Relaxed structures from a DFT study of atomic Br adsorbed on Mo(110) precovered with 5.3 I per nm²

They can include metastable forms and reference structures, such as a clean host or a free molecule. Learned potentials proposed many of the starting structures, and made any amorphous part.

A slab (I6Mo64), relaxed in rev-vdW-DF2 with the first 32 atoms held:
70
Lattice="10.9074 0 0 -3.6358 10.2836 0 0 0 22.5" pbc="T T F"
Mo 0 0 6
Mo 2.727 0 6
Mo 5.454 0 6
Mo 8.181 0 6
Mo -0.909 2.571 6
Mo 1.818 2.571 6
Mo 4.545 2.571 6
Mo 7.272 2.571 6
Mo -1.818 5.142 6
Mo 0.909 5.142 6
Mo 3.636 5.142 6
Mo 6.363 5.142 6
Mo -2.727 7.713 6
Mo 0 7.713 6
Mo 2.727 7.713 6
Mo 5.454 7.713 6
Mo 0.909 1.285 8.226
Mo 3.636 1.285 8.226
Mo 6.363 1.285 8.226
Mo 9.089 1.285 8.226
Mo 0 3.856 8.226
Mo 2.727 3.856 8.226
Mo 5.454 3.856 8.226
Mo 8.181 3.856 8.226
Mo -0.909 6.427 8.226
Mo 1.818 6.427 8.226
Mo 4.545 6.427 8.226
Mo 7.272 6.427 8.226
Mo -1.818 8.998 8.226
Mo 0.909 8.998 8.226
Mo 3.636 8.998 8.226
Mo 6.363 8.998 8.226
Mo 7.282 2.574 10.44
Mo 9.091 5.131 10.441
Mo 0.912 5.15 10.449
Mo 4.538 10.278 10.45
Mo 0.014 0.008 10.451
Mo 1.816 2.555 10.451
Mo 4.533 2.562 10.451
Mo 9.997 2.572 10.47
Mo 3.634 5.139 10.469
Mo 6.359 5.145 10.473
Mo -2.722 7.726 10.452
Mo 0.006 7.707 10.474
Mo 2.725 7.714 10.482
Mo 5.456 7.716 10.467
Mo -0.896 10.274 10.488
Mo 1.825 10.28 10.474
Mo 6.419 1.263 12.611
Mo 9.043 1.32 12.602
Mo 2.796 3.829 12.623
Mo 8.207 3.837 12.644
Mo -0.048 3.888 12.602
Mo 5.479 3.877 12.591
Mo -0.87 6.381 12.611
Mo 1.781 6.443 12.645
Mo 7.258 6.397 12.591
Mo 6.411 8.943 12.623
Mo 3.61 9.027 12.643
Mo 0.986 1.231 12.659
Mo 3.566 1.369 12.655
Mo 4.514 6.448 12.686
Mo -1.921 9.037 12.654
Mo 0.969 8.955 12.718
I -0.382 2.199 14.923
I 5.012 0.703 14.967
I 6.923 4.744 14.96
I 2.782 5.3 15.01
I -0.818 7.894 14.968
I 5.02 8.468 15.011

A slab (I6Mo64), relaxed in rev-vdW-DF2 with the first 32 atoms held:
70
Lattice="10.9074 0 0 -3.6358 10.2836 0 0 0 22.5" pbc="T T F"
Mo 0 0 6
Mo 2.727 0 6
Mo 5.454 0 6
Mo 8.181 0 6
Mo -0.909 2.571 6
Mo 1.818 2.571 6
Mo 4.545 2.571 6
Mo 7.272 2.571 6
Mo -1.818 5.142 6
Mo 0.909 5.142 6
Mo 3.636 5.142 6
Mo 6.363 5.142 6
Mo -2.727 7.713 6
Mo 0 7.713 6
Mo 2.727 7.713 6
Mo 5.454 7.713 6
Mo 0.909 1.285 8.226
Mo 3.636 1.285 8.226
Mo 6.363 1.285 8.226
Mo 9.089 1.285 8.226
Mo 0 3.856 8.226
Mo 2.727 3.856 8.226
Mo 5.454 3.856 8.226
Mo 8.181 3.856 8.226
Mo -0.909 6.427 8.226
Mo 1.818 6.427 8.226
Mo 4.545 6.427 8.226
Mo 7.272 6.427 8.226
Mo -1.818 8.998 8.226
Mo 0.909 8.998 8.226
Mo 3.636 8.998 8.226
Mo 6.363 8.998 8.226
Mo 5.463 0.003 10.444
Mo 1.813 2.558 10.446
Mo 7.276 2.553 10.45
Mo 0.904 5.16 10.45
Mo 6.368 5.155 10.446
Mo 2.717 7.71 10.444
Mo 10.9 0.002 10.482
Mo 4.544 2.571 10.465
Mo 9.993 2.575 10.473
Mo -1.812 5.138 10.473
Mo 3.637 5.142 10.465
Mo -2.72 7.711 10.482
Mo 0.001 7.714 10.475
Mo 5.464 7.72 10.454
Mo -0.919 10.276 10.454
Mo 4.543 10.283 10.475
Mo 6.412 1.262 12.639
Mo 3.611 1.352 12.613
Mo 5.467 3.814 12.599
Mo 0 3.86 12.617
Mo 2.713 3.899 12.599
Mo 8.18 3.853 12.618
Mo 4.571 6.36 12.613
Mo 1.768 6.45 12.638
Mo 0.971 8.975 12.609
Mo 3.574 9.021 12.608
Mo 1.017 1.25 12.65
Mo 9.048 1.346 12.701
Mo -0.868 6.367 12.702
Mo 7.164 6.462 12.65
Mo 6.438 8.931 12.66
Mo -1.892 9.066 12.66
I 5.105 2.127 14.954
I -0.039 2.338 14.985
I 8.22 5.375 14.986
I 3.077 5.587 14.954
I -0.427 8.42 14.973
I 4.973 9.576 14.972

A slab (I6Mo64), relaxed in rev-vdW-DF2 with the first 32 atoms held:
70
Lattice="10.9074 0 0 -3.6358 10.2836 0 0 0 22.5" pbc="T T F"
Mo 0 0 6
Mo 2.727 0 6
Mo 5.454 0 6
Mo 8.181 0 6
Mo -0.909 2.571 6
Mo 1.818 2.571 6
Mo 4.545 2.571 6
Mo 7.272 2.571 6
Mo -1.818 5.142 6
Mo 0.909 5.142 6
Mo 3.636 5.142 6
Mo 6.363 5.142 6
Mo -2.727 7.713 6
Mo 0 7.713 6
Mo 2.727 7.713 6
Mo 5.454 7.713 6
Mo 0.909 1.285 8.226
Mo 3.636 1.285 8.226
Mo 6.363 1.285 8.226
Mo 9.089 1.285 8.226
Mo 0 3.856 8.226
Mo 2.727 3.856 8.226
Mo 5.454 3.856 8.226
Mo 8.181 3.856 8.226
Mo -0.909 6.427 8.226
Mo 1.818 6.427 8.226
Mo 4.545 6.427 8.226
Mo 7.272 6.427 8.226
Mo -1.818 8.998 8.226
Mo 0.909 8.998 8.226
Mo 3.636 8.998 8.226
Mo 6.363 8.998 8.226
Mo 5.463 0.003 10.445
Mo 1.813 2.557 10.447
Mo 7.276 2.553 10.45
Mo 0.904 5.16 10.45
Mo 6.368 5.155 10.446
Mo 2.717 7.709 10.445
Mo 10.901 0.001 10.483
Mo 4.543 2.571 10.464
Mo 9.993 2.575 10.474
Mo -1.812 5.138 10.473
Mo 3.637 5.142 10.465
Mo -2.72 7.71 10.483
Mo 0.001 7.714 10.473
Mo 5.464 7.721 10.454
Mo -0.919 10.275 10.454
Mo 4.543 10.282 10.474
Mo 6.412 1.261 12.638
Mo 3.61 1.353 12.613
Mo 5.468 3.813 12.601
Mo -0.001 3.858 12.617
Mo 2.715 3.899 12.599
Mo 8.181 3.853 12.618
Mo 1.767 6.45 12.638
Mo 4.571 6.361 12.613
Mo 0.969 8.975 12.61
Mo 3.575 9.02 12.609
Mo 1.018 1.249 12.651
Mo 9.046 1.345 12.702
Mo -0.867 6.365 12.702
Mo 7.163 6.464 12.652
Mo 6.438 8.93 12.662
Mo -1.891 9.065 12.662
I 5.104 2.127 14.954
I -0.03 2.342 14.987
I 8.216 5.373 14.988
I 3.08 5.589 14.952
I -0.427 8.424 14.977
I 4.971 9.582 14.972

A slab (I6Mo64), relaxed in rev-vdW-DF2 with the first 32 atoms held:
70
Lattice="10.9074 0 0 -3.6358 10.2836 0 0 0 22.5" pbc="T T F"
Mo 0 0 6
Mo 2.727 0 6
Mo 5.454 0 6
Mo 8.181 0 6
Mo -0.909 2.571 6
Mo 1.818 2.571 6
Mo 4.545 2.571 6
Mo 7.272 2.571 6
Mo -1.818 5.142 6
Mo 0.909 5.142 6
Mo 3.636 5.142 6
Mo 6.363 5.142 6
Mo -2.727 7.713 6
Mo 0 7.713 6
Mo 2.727 7.713 6
Mo 5.454 7.713 6
Mo 0.909 1.285 8.226
Mo 3.636 1.285 8.226
Mo 6.363 1.285 8.226
Mo 9.089 1.285 8.226
Mo 0 3.856 8.226
Mo 2.727 3.856 8.226
Mo 5.454 3.856 8.226
Mo 8.181 3.856 8.226
Mo -0.909 6.427 8.226
Mo 1.818 6.427 8.226
Mo 4.545 6.427 8.226
Mo 7.272 6.427 8.226
Mo -1.818 8.998 8.226
Mo 0.909 8.998 8.226
Mo 3.636 8.998 8.226
Mo 6.363 8.998 8.226
Mo 0.913 5.16 10.441
Mo 6.367 5.16 10.441
Mo 2.715 7.71 10.449
Mo 8.168 7.71 10.449
Mo 2.719 0 10.472
Mo 5.442 0.002 10.478
Mo 8.172 0 10.472
Mo 10.896 0.002 10.478
Mo 1.823 2.557 10.456
Mo 4.542 2.571 10.473
Mo 7.277 2.557 10.455
Mo 9.995 2.571 10.473
Mo -1.811 5.14 10.469
Mo 3.642 5.14 10.469
Mo 0.002 7.723 10.457
Mo 5.456 7.723 10.457
Mo 0.967 1.284 12.637
Mo 6.421 1.284 12.637
Mo 0.014 3.846 12.606
Mo 5.468 3.846 12.606
Mo 2.724 3.881 12.609
Mo 8.178 3.881 12.609
Mo -0.885 6.361 12.617
Mo 4.569 6.361 12.617
Mo 1.724 6.475 12.64
Mo 7.178 6.475 12.64
Mo 0.986 8.945 12.648
Mo 6.44 8.945 12.648
Mo -1.886 9.038 12.62
Mo 3.567 9.039 12.62
Mo 3.598 1.345 12.713
Mo 9.052 1.345 12.713
I 3.017 5.593 14.943
I 8.47 5.593 14.943
I -0.111 2.344 14.988
I 5.343 2.344 14.988
I -0.458 9.546 14.978
I 4.996 9.545 14.978

A slab (BrI6Mo64), relaxed in rev-vdW-DF2 with the first 32 atoms held:
71
Lattice="10.9074 0 0 -3.6358 10.2836 0 0 0 22.5" pbc="T T F"
Mo 0 0 6
Mo 2.727 0 6
Mo 5.454 0 6
Mo 8.181 0 6
Mo -0.909 2.571 6
Mo 1.818 2.571 6
Mo 4.545 2.571 6
Mo 7.272 2.571 6
Mo -1.818 5.142 6
Mo 0.909 5.142 6
Mo 3.636 5.142 6
Mo 6.363 5.142 6
Mo -2.727 7.713 6
Mo 0 7.713 6
Mo 2.727 7.713 6
Mo 5.454 7.713 6
Mo 0.909 1.285 8.226
Mo 3.636 1.285 8.226
Mo 6.363 1.285 8.226
Mo 9.089 1.285 8.226
Mo 0 3.856 8.226
Mo 2.727 3.856 8.226
Mo 5.454 3.856 8.226
Mo 8.181 3.856 8.226
Mo -0.909 6.427 8.226
Mo 1.818 6.427 8.226
Mo 4.545 6.427 8.226
Mo 7.272 6.427 8.226
Mo -1.818 8.998 8.226
Mo 0.909 8.998 8.226
Mo 3.636 8.998 8.226
Mo 6.363 8.998 8.226
Mo 2.707 0.003 10.424
Mo 1.819 2.584 10.435
Mo 5.452 7.701 10.439
Mo 4.562 10.281 10.425
Mo -0.001 -0.001 10.454
Mo 5.453 0 10.478
Mo 4.542 2.566 10.455
Mo 7.27 2.565 10.484
Mo 9.99 2.566 10.486
Mo -1.817 5.144 10.461
Mo 0.923 5.129 10.455
Mo 3.636 5.143 10.471
Mo 6.351 5.153 10.457
Mo -2.718 7.719 10.488
Mo 0 7.716 10.485
Mo 2.729 7.718 10.456
Mo 0.973 1.253 12.546
Mo 6.457 1.236 12.577
Mo 3.614 1.301 12.642
Mo 2.745 3.837 12.562
Mo 8.127 3.915 12.573
Mo -0.845 6.36 12.572
Mo 4.529 6.45 12.565
Mo 3.657 8.981 12.647
Mo 6.287 9.038 12.555
Mo 0.805 9.051 12.575
Mo 9.097 1.31 12.749
Mo -0.016 3.861 12.721
Mo 5.445 3.855 12.739
Mo 1.823 6.431 12.744
Mo 7.287 6.423 12.716
Mo -1.83 8.97 12.758
Br -1.771 7.149 14.83
I 5.085 1.934 14.944
I 2.155 8.362 14.943
I -3.554 10.245 14.885
I 1.67 4.55 14.999
I 5.627 5.76 15.001
I 8.978 3.106 15.05

A slab (BrI6Mo64), relaxed in rev-vdW-DF2 with the first 32 atoms held:
71
Lattice="10.9074 0 0 -3.6358 10.2836 0 0 0 22.5" pbc="T T F"
Mo 0 0 6
Mo 2.727 0 6
Mo 5.454 0 6
Mo 8.181 0 6
Mo -0.909 2.571 6
Mo 1.818 2.571 6
Mo 4.545 2.571 6
Mo 7.272 2.571 6
Mo -1.818 5.142 6
Mo 0.909 5.142 6
Mo 3.636 5.142 6
Mo 6.363 5.142 6
Mo -2.727 7.713 6
Mo 0 7.713 6
Mo 2.727 7.713 6
Mo 5.454 7.713 6
Mo 0.909 1.285 8.226
Mo 3.636 1.285 8.226
Mo 6.363 1.285 8.226
Mo 9.089 1.285 8.226
Mo 0 3.856 8.226
Mo 2.727 3.856 8.226
Mo 5.454 3.856 8.226
Mo 8.181 3.856 8.226
Mo -0.909 6.427 8.226
Mo 1.818 6.427 8.226
Mo 4.545 6.427 8.226
Mo 7.272 6.427 8.226
Mo -1.818 8.998 8.226
Mo 0.909 8.998 8.226
Mo 3.636 8.998 8.226
Mo 6.363 8.998 8.226
Mo 1.835 2.572 10.426
Mo 7.254 2.571 10.427
Mo 6.363 5.159 10.442
Mo -0.912 10.272 10.435
Mo 0.002 0.008 10.452
Mo 5.463 0.005 10.485
Mo 8.184 0.007 10.482
Mo -0.909 2.571 10.479
Mo 4.546 2.571 10.454
Mo 0.905 5.135 10.483
Mo 3.627 5.138 10.49
Mo 9.089 5.134 10.453
Mo -0.01 7.724 10.46
Mo 2.729 7.709 10.456
Mo 5.464 7.703 10.457
Mo 8.178 7.712 10.473
Mo 3.573 1.311 12.547
Mo 0.929 1.27 12.64
Mo 8.997 1.33 12.578
Mo 0.099 3.808 12.582
Mo 5.52 3.825 12.552
Mo 8.156 3.875 12.642
Mo 7.298 6.401 12.565
Mo 1.767 6.485 12.567
Mo 3.674 8.946 12.568
Mo -1.841 9.022 12.562
Mo -0.923 6.424 12.744
Mo 4.527 6.434 12.732
Mo 0.919 8.99 12.709
Mo 6.373 9 12.732
Mo 6.353 1.263 12.759
Mo 2.738 3.882 12.753
Br 6.218 7.157 14.79
I 10.37 0.611 14.946
I 4.543 2.559 14.873
I -1.275 4.495 14.947
I 2.697 5.747 15.035
I -0.758 8.315 14.995
I 2.901 9.746 15.07

A slab (BrI6Mo64), relaxed in rev-vdW-DF2 with the first 32 atoms held:
71
Lattice="10.9074 0 0 -3.6358 10.2836 0 0 0 22.5" pbc="T T F"
Mo 0 0 6
Mo 2.727 0 6
Mo 5.454 0 6
Mo 8.181 0 6
Mo -0.909 2.571 6
Mo 1.818 2.571 6
Mo 4.545 2.571 6
Mo 7.272 2.571 6
Mo -1.818 5.142 6
Mo 0.909 5.142 6
Mo 3.636 5.142 6
Mo 6.363 5.142 6
Mo -2.727 7.713 6
Mo 0 7.713 6
Mo 2.727 7.713 6
Mo 5.454 7.713 6
Mo 0.909 1.285 8.226
Mo 3.636 1.285 8.226
Mo 6.363 1.285 8.226
Mo 9.089 1.285 8.226
Mo 0 3.856 8.226
Mo 2.727 3.856 8.226
Mo 5.454 3.856 8.226
Mo 8.181 3.856 8.226
Mo -0.909 6.427 8.226
Mo 1.818 6.427 8.226
Mo 4.545 6.427 8.226
Mo 7.272 6.427 8.226
Mo -1.818 8.998 8.226
Mo 0.909 8.998 8.226
Mo 3.636 8.998 8.226
Mo 6.363 8.998 8.226
Mo 1.839 2.57 10.426
Mo 7.253 2.573 10.424
Mo 6.371 5.151 10.427
Mo -0.909 10.268 10.44
Mo 0.001 0.005 10.457
Mo 5.46 0.005 10.491
Mo 8.183 0.009 10.483
Mo -0.908 2.574 10.48
Mo 4.543 2.571 10.455
Mo 0.908 5.136 10.491
Mo 3.622 5.136 10.478
Mo 9.086 5.134 10.453
Mo -2.726 7.714 10.471
Mo -0.006 7.718 10.469
Mo 2.719 7.721 10.45
Mo 5.456 7.704 10.457
Mo 5.525 3.841 12.541
Mo 0.932 1.266 12.64
Mo 3.563 1.317 12.551
Mo 8.983 1.336 12.575
Mo 0.095 3.802 12.574
Mo 8.159 3.887 12.641
Mo 7.29 6.416 12.566
Mo 1.801 6.469 12.602
Mo 3.679 8.945 12.572
Mo -1.841 9.017 12.573
Mo -0.931 6.422 12.733
Mo 4.542 6.453 12.65
Mo 0.925 8.983 12.725
Mo 6.372 9.003 12.746
Mo 6.352 1.264 12.757
Mo 2.734 3.883 12.768
Br -1.271 4.487 14.741
I 10.349 0.657 14.939
I 4.553 2.599 14.864
I 6.127 7.078 14.985
I -0.791 8.24 14.998
I 2.811 9.716 15.049
I 2.359 5.558 15.143

A slab (BrI6Mo64), relaxed in rev-vdW-DF2 with the first 32 atoms held:
71
Lattice="10.9074 0 0 -3.6358 10.2836 0 0 0 22.5" pbc="T T F"
Mo 0 0 6
Mo 2.727 0 6
Mo 5.454 0 6
Mo 8.181 0 6
Mo -0.909 2.571 6
Mo 1.818 2.571 6
Mo 4.545 2.571 6
Mo 7.272 2.571 6
Mo -1.818 5.142 6
Mo 0.909 5.142 6
Mo 3.636 5.142 6
Mo 6.363 5.142 6
Mo -2.727 7.713 6
Mo 0 7.713 6
Mo 2.727 7.713 6
Mo 5.454 7.713 6
Mo 0.909 1.285 8.226
Mo 3.636 1.285 8.226
Mo 6.363 1.285 8.226
Mo 9.089 1.285 8.226
Mo 0 3.856 8.226
Mo 2.727 3.856 8.226
Mo 5.454 3.856 8.226
Mo 8.181 3.856 8.226
Mo -0.909 6.427 8.226
Mo 1.818 6.427 8.226
Mo 4.545 6.427 8.226
Mo 7.272 6.427 8.226
Mo -1.818 8.998 8.226
Mo 0.909 8.998 8.226
Mo 3.636 8.998 8.226
Mo 6.363 8.998 8.226
Mo 10.899 0.019 10.426
Mo -1.809 5.125 10.425
Mo 0.915 5.152 10.427
Mo 4.529 10.279 10.441
Mo -0.908 2.569 10.455
Mo 1.816 2.556 10.479
Mo 4.555 2.567 10.451
Mo 7.275 2.579 10.491
Mo 3.626 5.141 10.457
Mo 6.37 5.147 10.484
Mo -2.724 7.715 10.479
Mo -0.006 7.706 10.453
Mo 2.728 7.714 10.47
Mo 5.458 7.716 10.456
Mo -0.913 10.281 10.49
Mo 1.825 10.28 10.469
Mo -0.039 3.918 12.541
Mo 9.142 1.227 12.552
Mo 3.681 1.281 12.6
Mo 5.389 3.881 12.572
Mo 7.355 6.344 12.575
Mo -0.873 6.416 12.642
Mo 1.8 6.44 12.566
Mo 3.66 8.983 12.572
Mo 6.338 9.012 12.641
Mo -1.901 9.07 12.574
Mo 6.343 1.294 12.726
Mo 2.751 3.862 12.653
Mo 4.547 6.438 12.747
Mo 0.911 8.976 12.733
Mo 0.932 1.299 12.767
Mo 8.164 3.838 12.758
Br -0.798 8.015 14.74
I -0.886 2.586 14.864
I 6.258 7.407 14.941
I 6.406 3.319 15.048
I 2.811 5.57 14.986
I 2.578 9.713 14.998
I 2.638 1.516 15.14

A slab (I6Mo64), relaxed in rev-vdW-DF2 with the first 32 atoms held:
70
Lattice="10.9074 0 0 -3.6358 10.2836 0 0 0 22.5" pbc="T T F"
Mo 0 0 6
Mo 2.727 0 6
Mo 5.454 0 6
Mo 8.181 0 6
Mo -0.909 2.571 6
Mo 1.818 2.571 6
Mo 4.545 2.571 6
Mo 7.272 2.571 6
Mo -1.818 5.142 6
Mo 0.909 5.142 6
Mo 3.636 5.142 6
Mo 6.363 5.142 6
Mo -2.727 7.713 6
Mo 0 7.713 6
Mo 2.727 7.713 6
Mo 5.454 7.713 6
Mo 0.909 1.285 8.226
Mo 3.636 1.285 8.226
Mo 6.363 1.285 8.226
Mo 9.089 1.285 8.226
Mo 0 3.856 8.226
Mo 2.727 3.856 8.226
Mo 5.454 3.856 8.226
Mo 8.181 3.856 8.226
Mo -0.909 6.427 8.226
Mo 1.818 6.427 8.226
Mo 4.545 6.427 8.226
Mo 7.272 6.427 8.226
Mo -1.818 8.998 8.226
Mo 0.909 8.998 8.226
Mo 3.636 8.998 8.226
Mo 6.363 8.998 8.226
Mo -2.718 7.721 10.449
Mo -0.927 10.278 10.439
Mo 4.554 10.274 10.417
Mo 10.898 0.004 10.469
Mo 1.812 2.583 10.455
Mo 4.539 2.566 10.453
Mo 7.263 2.576 10.479
Mo 9.992 2.569 10.467
Mo -1.804 5.144 10.466
Mo 0.925 5.129 10.473
Mo 3.638 5.144 10.487
Mo 6.36 5.152 10.457
Mo 0.009 7.698 10.476
Mo 2.731 7.72 10.46
Mo 5.447 7.714 10.45
Mo 1.818 10.28 10.469
Mo 6.431 1.248 12.57
Mo 0.93 1.256 12.6
Mo 3.619 1.292 12.625
Mo 9.079 1.312 12.645
Mo 2.75 3.832 12.592
Mo 8.159 3.9 12.615
Mo -0.952 6.436 12.599
Mo 7.311 6.405 12.613
Mo 4.517 6.461 12.602
Mo -1.766 8.94 12.646
Mo 0.824 9.031 12.605
Mo 3.679 8.976 12.643
Mo 6.316 9.061 12.602
Mo -0.013 3.841 12.709
Mo 5.46 3.863 12.733
Mo 1.818 6.435 12.729
I 5.059 1.99 14.929
I -3.062 9.864 14.94
I 9.092 2.862 15.024
I 1.628 4.61 14.991
I 5.862 5.797 14.966
I 2.202 8.404 14.965
